Relaxed crystal structures

Hf2AlN (P63/mmc), relaxed in LDA:
{"group": "P6_3/mmc", "cell": {"a": 3.146, "c": 14.042}, "sites": [["Hf", "4f", "1/3", "2/3", 0.5891], ["Al", "2c", "1/3", "2/3", 0.25], ["N", "2a", 0, 0, 0]]}
